Relaxed surfaces of MgZn2Se3 (Cc)

Miller indices refer to the conventional cell with roughly a = 7.1 Å, b = 12.4 Å, c = 7.1 Å, beta = 109.4°. A slab's termination, or an adsorbate's site, needn't be the most stable one. Unless it was free, the lattice is the bulk crystal's, which may come from another functional.

A (010) slab (4 Mg, 12 Se and 8 Zn atoms), relaxed in r2SCAN+rVV10 with the first 8 atoms held:
24
Lattice="7.0123 0 0 -2.3229 6.6273 0 0 0 24.6283" pbc="T T F"
Zn 3.503 0.012 11.301
Mg -1.161 3.314 11.329
Se -1.151 5.87 11.289
Se 3.462 2.454 11.372
Zn 0.001 0.004 13.299
Se 2.385 5.776 13.256
Se 0.04 2.462 13.414
Zn 2.345 3.318 13.371
Se 3.492 2.493 7.021
Se -1.205 5.835 7.159
Zn 3.202 0.239 7.737
Zn 5.525 3.523 7.697
Se -0.014 2.432 9.228
Mg 2.376 3.294 9.171
Zn -2.284 6.605 9.199
Se 2.381 5.85 9.304
Se -1.167 5.739 15.264
Se 3.541 2.55 15.372
Mg 1.216 6.612 15.415
Zn -1.113 3.29 15.45
Zn 2.024 3.59 16.919
Mg 6.759 0.2 17.033
Se -0.061 2.642 17.539
Se 2.23 5.836 17.616

A (010) slab (4 Mg, 12 Se and 8 Zn atoms), relaxed in r2SCAN+rVV10:
24
Lattice="7.0123 0 0 -2.3229 6.6273 0 0 0 24.5093" pbc="T T F"
Se -0.01 2.586 6.997
Se 2.252 5.791 7.049
Mg 6.782 0.18 7.638
Zn 2.061 3.514 7.674
Se 3.611 2.421 9.147
Zn -1.077 3.263 9.062
Zn 1.264 6.57 9.118
Se -1.043 5.715 9.332
Se 0.021 2.401 11.119
Se 2.419 5.828 11.195
Mg 2.421 3.258 11.266
Zn -2.25 6.585 11.304
Mg -1.085 3.258 13.243
Zn 1.256 6.585 13.206
Se -1.087 5.828 13.314
Se 3.527 2.401 13.39
Se 2.463 5.715 15.178
Se 0.105 2.421 15.363
Zn 2.429 3.263 15.447
Zn -2.243 6.57 15.391
Zn 5.567 3.514 16.835
Mg 3.276 0.18 16.871
Se 3.496 2.586 17.512
Se -1.255 5.791 17.46

A (101) slab (12 Mg, 36 Se and 24 Zn atoms), relaxed in r2SCAN+rVV10 with the first 24 atoms held:
72
Lattice="11.4485 0 0 0 12.1926 0 0 0 24.5835" pbc="T T F"
Se 4.261 7.181 11.219
Se 9.986 11.108 11.219
Zn 2.843 1.013 11.282
Mg 8.577 1.042 11.274
Se 4.325 2.969 11.275
Se 10.05 3.127 11.275
Mg 2.853 5.054 11.274
Zn 8.567 5.083 11.282
Se 9.971 7.098 11.335
Zn 8.575 9.108 11.278
Zn 2.851 9.181 11.278
Se 4.247 11.191 11.335
Se 1.396 1.085 13.249
Se 7.12 5.011 13.249
Zn 5.71 3.012 13.307
Zn 11.434 3.084 13.307
Mg 5.712 7.138 13.304
Zn 11.426 7.11 13.312
Se 1.46 9.065 13.304
Se 7.184 9.223 13.304
Zn 5.702 11.179 13.312
Mg 11.436 11.15 13.304
Se 7.106 1.002 13.364
Se 1.382 5.095 13.364
Se 10.054 7.189 6.987
Se 4.33 11.1 6.987
Se 10.163 2.954 7.085
Se 4.439 3.143 7.085
Se 4.37 7.126 7.125
Se 10.094 11.163 7.125
Mg 3.161 1.037 7.572
Mg 8.885 5.059 7.572
Zn 8.995 0.992 7.713
Zn 3.271 5.105 7.713
Zn 3.239 9.137 7.721
Zn 8.963 9.152 7.721
Mg 11.392 7.135 9.148
Mg 5.668 11.154 9.148
Se 7.109 1.077 9.184
Zn 11.387 3.019 9.182
Zn 5.663 3.077 9.182
Se 1.385 5.02 9.184
Zn 5.667 7.101 9.185
Zn 11.391 11.188 9.185
Se 1.352 1.011 9.325
Se 7.076 5.085 9.325
Se 7.15 9.071 9.288
Se 1.426 9.218 9.288
Se 10.003 2.98 15.292
Se 4.279 3.116 15.292
Se 9.969 7.178 15.272
Se 4.244 11.111 15.272
Mg 2.807 1.024 15.41
Zn 8.507 1.021 15.43
Zn 2.783 5.075 15.43
Mg 8.531 5.072 15.41
Se 4.198 7.102 15.385
Zn 2.793 9.131 15.401
Zn 8.518 9.158 15.401
Se 9.922 11.186 15.385
Zn 0.364 2.997 16.862
Zn 6.088 3.099 16.862
Zn 6.063 7.084 16.889
Zn 0.339 11.205 16.889
Mg 0.373 7.125 16.963
Mg 6.098 11.164 16.963
Se 7.251 1.129 17.503
Se 1.526 4.967 17.503
Se 7.288 9.03 17.491
Se 1.563 9.259 17.491
Se 1.433 1.004 17.562
Se 7.157 5.092 17.562

A (33-1) slab (12 Mg, 36 Se and 24 Zn atoms), relaxed in r2SCAN+rVV10 with the first 24 atoms held:
72
Lattice="7.0352 0 0 -0.032 19.8528 0 0 0 24.5942" pbc="T T F"
Se 4.443 2.46 11.231
Se 6.758 5.769 11.217
Zn 4.411 0.006 11.271
Zn 6.746 3.315 11.268
Zn 2.017 6.623 11.259
Se 1.957 9.081 11.27
Mg 4.364 9.933 11.267
Se 4.316 12.472 11.257
Mg 6.749 13.242 11.293
Se 6.775 15.781 11.326
Zn 2.064 16.549 11.295
Se 2.078 19.008 11.349
Se 5.568 19.01 13.245
Zn 0.859 0.011 13.287
Se 0.8 2.469 13.298
Mg 3.206 3.321 13.296
Se 3.158 5.86 13.286
Mg 5.591 6.63 13.322
Zn 0.906 9.937 13.324
Zn 3.221 13.247 13.299
Se 3.253 15.701 13.26
Zn 5.556 16.556 13.297
Se 5.617 9.169 13.354
Se 0.921 12.396 13.377
Se 6.574 5.919 7.027
Se 6.711 15.696 7.019
Se 1.957 18.983 7.031
Se 4.166 2.497 7.084
Se 2.038 9.271 7.09
Se 4.357 12.488 7.133
Mg 6.386 3.516 7.631
Mg 1.775 6.848 7.628
Zn 3.989 0.211 7.698
Zn 4.122 10.199 7.731
Zn 6.457 13.441 7.712
Zn 1.709 16.714 7.696
Zn 5.613 6.593 9.149
Zn 0.923 9.9 9.149
Zn 3.276 3.287 9.206
Se 5.632 9.068 9.212
Se 0.922 12.359 9.225
Zn 3.226 13.213 9.16
Mg 5.568 16.511 9.151
Se 5.485 19.06 9.241
Mg 0.89 19.821 9.195
Se 0.94 2.518 9.311
Se 3.292 5.759 9.329
Se 3.158 15.67 9.281
Se 2.103 9.079 15.276
Se 4.44 12.37 15.262
Se 6.705 15.672 15.282
Se 2.019 19.099 15.281
Mg 4.484 0.006 15.434
Se 4.473 2.554 15.377
Zn 6.814 3.31 15.419
Se 6.805 5.772 15.395
Zn 2.091 6.623 15.388
Zn 4.426 9.903 15.391
Zn 6.761 13.199 15.413
Mg 2.073 16.554 15.416
Zn 0.594 0.265 16.87
Zn 2.901 3.572 16.859
Zn 5.213 6.82 16.852
Mg 0.529 10.136 16.941
Zn 5.307 16.783 16.879
Mg 2.967 13.461 17
Se 0.841 2.554 17.472
Se 3.127 5.859 17.456
Se 5.356 9.101 17.49
Se 0.704 12.547 17.536
Se 3.237 15.872 17.571
Se 5.601 19.045 17.558

A (13-3) slab (12 Mg, 36 Se and 24 Zn atoms), relaxed in r2SCAN+rVV10 with the first 24 atoms held:
72
Lattice="12.1708 0 0 -4.056 11.4883 0 0 0 24.5979" pbc="T T F"
Se 4.542 7.899 11.212
Se 0.594 2.132 11.302
Se 8.575 2.108 11.28
Se 4.61 2.252 11.281
Zn 2.568 3.593 11.286
Zn 6.637 3.624 11.308
Mg 10.659 3.582 11.277
Se 8.693 7.856 11.287
Zn -1.513 9.317 11.272
Zn 2.571 9.341 11.288
Mg 6.629 9.363 11.303
Se 0.541 7.964 11.359
Se -1.537 10.774 13.239
Zn 0.549 0.728 13.315
Zn 8.636 0.704 13.299
Mg 4.607 0.75 13.329
Se 2.497 4.984 13.307
Se 6.686 5.007 13.328
Se -1.468 5.127 13.307
Zn 0.559 6.499 13.335
Mg 4.581 6.457 13.303
Zn 8.661 6.469 13.312
Se 2.615 10.731 13.313
Se 6.634 10.84 13.385
Se 4.51 2.112 6.996
Se 8.704 2.005 7.096
Se 4.491 7.737 7.088
Se 8.71 7.756 7.099
Se 0.531 7.931 7.052
Se 0.548 2.073 7.159
Mg 6.62 3.3 7.607
Mg 6.596 8.995 7.604
Zn 2.555 3.213 7.738
Zn 10.68 3.155 7.723
Zn -1.504 8.946 7.723
Zn 2.556 8.952 7.743
Mg 4.566 0.759 9.147
Zn 0.535 0.784 9.222
Zn 8.646 0.773 9.188
Se -1.552 5.043 9.194
Mg 0.527 6.531 9.182
Zn 4.579 6.495 9.174
Zn 8.644 6.523 9.19
Se 2.598 5.027 9.301
Se 6.625 5.124 9.345
Se -1.57 10.756 9.289
Se 2.614 10.78 9.292
Se 6.623 10.886 9.263
Se 0.596 2.154 15.307
Se 8.611 2.186 15.256
Se 0.62 7.911 15.321
Se 8.585 7.91 15.293
Se 4.608 2.263 15.396
Zn 2.555 3.642 15.411
Zn 6.652 3.656 15.415
Mg 10.692 3.663 15.43
Se 4.62 8.01 15.356
Mg -1.486 9.369 15.414
Zn 2.589 9.395 15.409
Zn 6.638 9.425 15.434
Zn 0.594 0.341 16.869
Zn 4.58 0.383 16.885
Zn 0.542 6.091 16.873
Zn 8.666 6.1 16.858
Mg 8.655 0.339 16.953
Mg 4.609 6.111 17.01
Se 2.482 4.883 17.497
Se 6.736 4.885 17.508
Se 2.467 10.642 17.489
Se 6.743 10.661 17.52
Se -1.486 5.068 17.559
Se -1.463 10.767 17.55

A (010) slab (6 Mg, 18 Se and 12 Zn atoms), relaxed in r2SCAN+rVV10 with the first 16 atoms held:
36
Lattice="7.0123 0 0 -2.3229 6.6273 0 0 0 30.7246" pbc="T T F"
Mg -1.161 3.314 11.329
Se 3.462 2.454 11.372
Zn 0.001 0.004 13.299
Se 2.385 5.776 13.256
Se 0.04 2.462 13.414
Zn 2.345 3.318 13.371
Mg 3.507 0 15.341
Se -1.206 5.767 15.299
Se 3.517 2.556 15.382
Zn -1.164 3.326 15.37
Mg 0.001 0 17.426
Se 0.011 2.556 17.385
Zn 2.342 3.326 17.397
Se 2.3 5.767 17.468
Se 3.546 2.462 19.353
Zn -1.161 3.318 19.395
Se 3.483 2.496 7.023
Se -1.217 5.842 7.146
Zn 3.189 0.241 7.739
Zn 5.514 3.533 7.695
Se -0.021 2.441 9.221
Mg 2.371 3.299 9.173
Zn -2.307 6.616 9.178
Se 2.364 5.854 9.311
Zn 3.493 0.009 11.324
Se -1.167 5.879 11.264
Zn 1.179 6.627 19.449
Se -1.132 5.776 19.531
Se -0.01 2.428 21.364
Mg 2.374 3.301 21.51
Se 2.368 5.866 21.462
Zn -2.289 6.609 21.564
Zn 3.175 0.276 23.013
Mg 5.589 3.52 23.126
Se -1.23 5.958 23.648
Se 3.386 2.522 23.71

A (33-1) slab (18 Mg, 54 Se and 36 Zn atoms), relaxed in r2SCAN+rVV10 with the first 36 atoms held:
108
Lattice="7.0352 0 0 -0.032 19.8528 0 0 0 30.6795" pbc="T T F"
Se 5.568 19.01 13.245
Zn 0.859 0.011 13.287
Se 0.8 2.469 13.298
Mg 3.206 3.321 13.296
Se 3.158 5.86 13.286
Mg 5.591 6.63 13.322
Zn 0.906 9.937 13.324
Zn 3.221 13.247 13.299
Se 3.253 15.701 13.26
Zn 5.556 16.556 13.297
Se 5.617 9.169 13.354
Se 0.921 12.396 13.377
Zn 2.063 6.635 15.328
Se 2.096 9.089 15.288
Zn 4.399 9.944 15.325
Se 4.411 12.398 15.274
Zn 6.705 13.252 15.316
Se 6.645 15.71 15.327
Mg 2.016 16.562 15.324
Se 1.969 19.101 15.314
Mg 4.433 0.018 15.35
Se 4.46 2.557 15.383
Zn 6.784 3.325 15.352
Se 6.798 5.784 15.406
Se 0.938 2.477 17.317
Se 3.253 5.786 17.302
Zn 5.547 6.64 17.344
Se 0.811 12.489 17.343
Zn 0.906 0.023 17.356
Zn 3.241 3.332 17.353
Se 5.487 9.098 17.355
Mg 0.859 9.95 17.353
Mg 3.244 13.259 17.379
Se 3.27 15.798 17.411
Zn 5.594 16.566 17.38
Se 5.608 19.025 17.434
Se 6.555 5.935 7.006
Se 6.692 15.707 7.008
Se 1.941 18.992 7.022
Se 4.147 2.511 7.07
Se 2.015 9.29 7.076
Se 4.331 12.507 7.127
Mg 6.365 3.536 7.627
Mg 1.751 6.868 7.625
Zn 3.968 0.229 7.695
Zn 4.094 10.22 7.732
Zn 6.431 13.456 7.717
Zn 1.685 16.726 7.698
Zn 5.586 6.613 9.118
Zn 0.892 9.924 9.126
Zn 3.195 13.233 9.148
Mg 5.533 16.534 9.124
Zn 3.248 3.304 9.185
Se 5.605 9.086 9.209
Se 0.892 12.38 9.237
Se 5.458 19.079 9.244
Mg 0.86 19.842 9.171
Se 0.915 2.535 9.311
Se 3.271 5.774 9.323
Se 3.129 15.688 9.292
Se 4.421 2.472 11.209
Se 6.741 5.784 11.181
Se 1.937 9.092 11.239
Se 4.298 12.481 11.238
Zn 4.398 0.011 11.297
Zn 6.732 3.322 11.29
Zn 2.013 6.629 11.275
Mg 4.357 9.934 11.289
Mg 6.734 13.259 11.326
Se 6.752 15.808 11.295
Zn 2.049 16.566 11.326
Se 2.054 19.029 11.324
Zn 4.376 0.038 19.341
Mg 6.709 3.343 19.348
Se 4.292 2.501 19.414
Se 6.647 5.892 19.405
Mg 2.057 6.654 19.372
Zn 4.423 9.962 19.383
Zn 6.758 13.267 19.379
Se 6.769 15.731 19.375
Zn 2.046 16.577 19.362
Se 2.044 19.04 19.358
Se 2.091 9.2 19.461
Se 4.446 12.423 19.487
Se 5.604 9.114 21.36
Se 0.924 12.399 21.357
Se 3.182 15.703 21.367
Se 5.523 19.135 21.358
Mg 0.949 0.044 21.54
Se 0.926 2.59 21.454
Zn 3.261 3.351 21.529
Se 3.256 5.811 21.472
Zn 5.573 6.663 21.503
Zn 0.891 9.934 21.497
Zn 3.24 13.232 21.52
Mg 5.58 16.594 21.525
Zn 6.393 3.608 22.941
Zn 1.67 6.852 22.938
Zn 4.102 0.301 22.951
Mg 4.035 10.169 23.032
Zn 1.783 16.815 22.964
Mg 6.48 13.493 23.091
Se 4.338 2.588 23.568
Se 6.623 5.89 23.557
Se 1.828 9.13 23.588
Se 4.22 12.577 23.638
Se 6.753 15.902 23.669
Se 2.08 19.074 23.651

A (101) slab (18 Mg, 54 Se and 36 Zn atoms), relaxed in r2SCAN+rVV10 with the first 36 atoms held:
108
Lattice="11.4485 0 0 0 12.1926 0 0 0 30.6724" pbc="T T F"
Se 1.396 1.085 13.249
Se 7.12 5.011 13.249
Zn 5.71 3.012 13.307
Zn 11.434 3.084 13.307
Mg 5.712 7.138 13.304
Zn 11.426 7.11 13.312
Se 1.46 9.065 13.304
Se 7.184 9.223 13.304
Zn 5.702 11.179 13.312
Mg 11.436 11.15 13.304
Se 7.106 1.002 13.364
Se 1.382 5.095 13.364
Mg 2.847 1.042 15.333
Zn 8.561 1.013 15.341
Se 10.043 2.969 15.334
Se 4.319 3.127 15.334
Zn 2.837 5.083 15.341
Mg 8.571 5.054 15.333
Se 9.979 7.181 15.279
Zn 2.844 9.108 15.337
Zn 8.569 9.181 15.337
Se 4.255 11.108 15.279
Se 4.241 7.098 15.394
Se 9.965 11.191 15.394
Se 7.114 1.085 17.308
Se 1.39 5.011 17.308
Se 1.376 1.002 17.423
Zn 11.428 3.012 17.366
Zn 5.703 3.084 17.366
Se 7.1 5.095 17.423
Zn 5.696 7.11 17.371
Mg 11.43 7.138 17.363
Se 7.178 9.065 17.364
Se 1.454 9.223 17.364
Mg 5.706 11.15 17.363
Zn 11.42 11.179 17.371
Se 10.073 7.189 6.971
Se 4.349 11.1 6.971
Se 10.187 2.953 7.077
Se 4.463 3.143 7.077
Se 4.392 7.129 7.112
Se 10.117 11.16 7.112
Mg 3.186 1.038 7.573
Mg 8.91 5.058 7.573
Zn 9.024 0.99 7.713
Zn 3.3 5.106 7.713
Zn 3.261 9.138 7.719
Zn 8.986 9.15 7.719
Mg 11.43 7.139 9.117
Mg 5.705 11.15 9.117
Se 7.135 1.077 9.181
Zn 11.417 3.018 9.169
Zn 5.692 3.078 9.169
Se 1.411 5.019 9.181
Zn 5.701 7.105 9.162
Zn 11.425 11.183 9.162
Se 1.377 1.01 9.327
Se 7.101 5.086 9.327
Se 7.184 9.071 9.297
Se 1.459 9.218 9.297
Se 4.286 7.177 11.194
Se 10.01 11.112 11.194
Zn 2.855 1.002 11.301
Mg 8.58 1.041 11.29
Se 4.342 2.961 11.258
Se 10.066 3.135 11.258
Mg 2.856 5.055 11.29
Zn 8.579 5.095 11.301
Se 10.003 7.101 11.299
Zn 8.597 9.114 11.312
Zn 2.873 9.175 11.312
Se 4.279 11.188 11.299
Zn 2.846 1.006 19.376
Mg 8.566 1.037 19.379
Se 4.33 2.971 19.409
Se 10.055 3.125 19.409
Mg 2.842 5.059 19.379
Zn 8.57 5.091 19.376
Se 4.278 7.181 19.368
Zn 8.584 9.106 19.362
Zn 2.86 9.183 19.362
Se 10.002 11.108 19.368
Se 9.989 7.099 19.489
Se 4.265 11.19 19.489
Se 1.402 1.082 21.356
Se 7.126 5.015 21.356
Se 1.442 9.078 21.374
Se 7.166 9.211 21.374
Se 7.075 1.007 21.479
Zn 5.676 3.039 21.504
Zn 11.4 3.058 21.504
Se 1.35 5.09 21.479
Mg 5.695 7.122 21.524
Mg 11.419 11.166 21.524
Zn 11.398 7.123 21.553
Zn 5.673 11.165 21.553
Mg 3.254 1.028 23.05
Zn 8.944 0.988 22.978
Zn 3.22 5.108 22.978
Mg 8.978 5.068 23.05
Zn 3.24 9.093 22.955
Zn 8.965 9.196 22.955
Se 10.164 2.934 23.588
Se 4.44 3.162 23.588
Se 10.124 7.227 23.612
Se 4.4 11.062 23.612
Se 4.305 7.1 23.664
Se 10.03 11.189 23.664

A (13-3) slab (18 Mg, 54 Se and 36 Zn atoms), relaxed in r2SCAN+rVV10 with the first 36 atoms held:
108
Lattice="12.1708 0 0 -4.056 11.4883 0 0 0 30.6765" pbc="T T F"
Se -1.537 10.774 13.239
Zn 0.549 0.728 13.315
Zn 8.636 0.704 13.299
Mg 4.607 0.75 13.329
Se 2.497 4.984 13.307
Se 6.686 5.007 13.328
Se -1.468 5.127 13.307
Zn 0.559 6.499 13.335
Mg 4.581 6.457 13.303
Zn 8.661 6.469 13.312
Se 2.615 10.731 13.313
Se 6.634 10.84 13.385
Se 0.593 2.118 15.34
Se 8.612 2.161 15.265
Zn 2.558 3.579 15.325
Zn 6.642 3.603 15.341
Se 8.59 7.859 15.333
Se 4.625 8.003 15.334
Mg -1.497 9.333 15.33
Zn 2.583 9.344 15.338
Se 4.612 2.227 15.412
Mg 10.7 3.626 15.356
Se 0.608 7.883 15.354
Zn 6.652 9.374 15.361
Se 2.534 5.037 17.291
Zn 0.561 0.731 17.364
Mg 8.652 0.72 17.356
Zn 4.629 0.761 17.387
Se 6.686 4.994 17.366
Se -1.466 5.102 17.438
Zn 0.564 6.479 17.367
Mg 4.622 6.501 17.382
Zn 8.651 6.455 17.351
Se 2.512 10.734 17.359
Se 6.701 10.758 17.38
Se -1.454 10.878 17.36
Se 4.512 2.094 6.975
Se 0.532 7.919 7.033
Se 8.704 1.978 7.087
Se 4.49 7.71 7.077
Se 8.708 7.73 7.089
Se 0.551 2.046 7.151
Mg 6.621 3.276 7.606
Mg 6.593 8.964 7.61
Zn 10.68 3.119 7.725
Zn 2.559 3.188 7.734
Zn -1.507 8.92 7.719
Zn 2.56 8.929 7.739
Mg 4.563 0.721 9.112
Mg 0.529 6.491 9.142
Zn 0.539 0.741 9.202
Zn 8.647 0.743 9.176
Se -1.551 5.01 9.194
Zn 4.574 6.469 9.162
Zn 8.647 6.487 9.173
Se 2.599 4.995 9.305
Se 6.622 5.102 9.345
Se -1.567 10.72 9.296
Se 2.614 10.753 9.292
Se 6.623 10.855 9.269
Se 4.61 2.222 11.239
Se 4.538 7.885 11.195
Se 0.594 2.103 11.278
Se 8.573 2.091 11.263
Zn 2.567 3.573 11.314
Zn 6.631 3.612 11.322
Mg 10.664 3.575 11.301
Se 8.703 7.833 11.267
Se 0.547 7.925 11.319
Zn -1.497 9.296 11.305
Zn 2.564 9.332 11.309
Mg 6.634 9.35 11.328
Se 0.491 2.097 19.417
Se 4.674 2.123 19.428
Se 8.692 2.233 19.416
Mg 2.57 3.596 19.369
Zn 6.654 3.586 19.362
Zn 10.719 3.613 19.377
Se 0.612 7.848 19.414
Se 8.623 7.874 19.361
Zn 2.572 9.326 19.359
Zn 6.657 9.333 19.365
Mg -1.463 9.363 19.385
Se 4.618 7.957 19.484
Se 2.546 10.785 21.339
Se -1.388 5.013 21.389
Se 6.573 5.014 21.366
Se 2.611 5.124 21.44
Se 6.7 10.746 21.381
Zn 0.543 0.739 21.517
Zn 4.643 0.762 21.512
Mg 8.685 0.765 21.538
Zn 0.575 6.5 21.506
Zn 4.633 6.531 21.53
Mg 8.676 6.462 21.531
Se -1.458 10.858 21.471
Zn 6.652 3.211 22.94
Zn 10.706 3.206 22.956
Mg 2.589 8.933 23.031
Zn 6.698 8.94 22.952
Zn -1.485 8.981 22.964
Mg 2.6 3.216 23.087
Se 0.472 1.996 23.591
Se 4.725 1.994 23.6
Se 0.456 7.753 23.579
Se 4.734 7.772 23.61
Se 8.698 7.886 23.647
Se 8.676 2.191 23.651
